Relaxed crystal structures

TmBS3 (P63/m), relaxed in r2SCAN:
{"group": "P6_3/m", "cell": {"a": 5.976, "c": 7.058}, "sites": [["Tm", "2b", 0, 0, 0], ["B", "2c", "1/3", "2/3", 0.25], ["S", "6h", 0.3299, 0.3599, 0.25]]}

Rb3TmS3 (C2/m), relaxed in r2SCAN:
{"group": "C2/m", "cell": {"a": 9.086, "b": 13.975, "c": 8.09, "beta": 100.28}, "sites": [["Rb", "4g", 0, 0.2507, 0], ["Rb", "4h", 0, 0.1824, 0.5], ["Rb", "4i", 0.6189, 0, 0.3646], ["Tm", "4i", 0.1773, 0, 0.1414], ["S", "4i", 0.9025, 0, 0.1847], ["S", "8j", 0.3074, 0.1466, 0.2722]]}

Tm2SeS2 (C2), relaxed in r2SCAN:
{"group": "C2", "cell": {"a": 11.86, "b": 6.867, "c": 7.283, "beta": 121.82}, "sites": [["Tm", "4c", 0.0897, 0.0073, 0.2889], ["Tm", "4c", 0.3964, 0, 0.1956], ["S", "2a", 0, 0.3054, 0], ["S", "4c", 0.1516, 0.8504, -0.0007], ["S", "2b", 0, 0.2045, 0.5], ["Se", "4c", 0.3455, 0.1533, 0.504]]}

Tm2S3 (P-1), relaxed in r2SCAN:
{"group": "P-1", "cell": {"a": 6.713, "b": 6.653, "c": 9.522, "alpha": 95.74, "beta": 76.93, "gamma": 118.54}, "sites": [["Tm", "2i", 0.3421, 0.671, 0.9636], ["Tm", "2i", 0.2347, 0.669, 0.3461], ["Tm", "2i", 0.8919, -0.0036, 0.3156], ["S", "2i", 0.5986, 0.6765, 0.1613], ["S", "2i", 0.2689, 0.9714, 0.1603], ["S", "2i", 0.9828, 0.36, 0.1637], ["S", "2i", 0.1331, 0.3045, 0.4983], ["S", "1f", 0.5, 0, 0.5]]}

Tm2Lu4S9 (P1), relaxed in r2SCAN:
{"group": "P1", "cell": {"a": 6.695, "b": 6.635, "c": 9.505, "alpha": 95.76, "beta": 76.9, "gamma": 118.59}, "sites": [["Tm", "1a", 0.3421, 0.6709, 0.9635], ["Tm", "1a", 0.2337, 0.669, 0.3461], ["Lu", "1a", 0.6581, 0.3291, 0.0349], ["Lu", "1a", 0.7661, 0.3307, 0.654], ["Lu", "1a", 0.8908, 0.9959, 0.3161], ["Lu", "1a", 0.1091, 0.0037, 0.6832], ["S", "1a", 0.599, 0.6758, 0.1613], ["S", "1a", 0.2688, 0.9729, 0.1602], ["S", "1a", 0.9806, 0.3586, 0.1637], ["S", "1a", 0.4016, 0.3229, 0.8378], ["S", "1a", 0.7324, 0.0288, 0.8392], ["S", "1a", 0.0176, 0.6404, 0.8354], ["S", "1a", 0.1333, 0.3043, 0.4981], ["S", "1a", 0.8647, 0.6945, 0.5023], ["S", "1a", 0.5003, 0.0007, 0.5001]]}

Tm4Y2S9 (P-1), relaxed in r2SCAN:
{"group": "P-1", "cell": {"a": 6.781, "b": 6.697, "c": 9.571, "alpha": 95.83, "beta": 76.91, "gamma": 118.78}, "sites": [["Tm", "2i", 0.341, 0.6701, 0.9645], ["Tm", "2i", 0.2342, 0.67, 0.346], ["Y", "2i", 0.8916, -0.0051, 0.3136], ["S", "2i", 0.5916, 0.6705, 0.1609], ["S", "2i", 0.2742, 0.9721, 0.1596], ["S", "2i", 0.9825, 0.3643, 0.1628], ["S", "2i", 0.1319, 0.3083, 0.4989], ["S", "1f", 0.5, 0, 0.5]]}
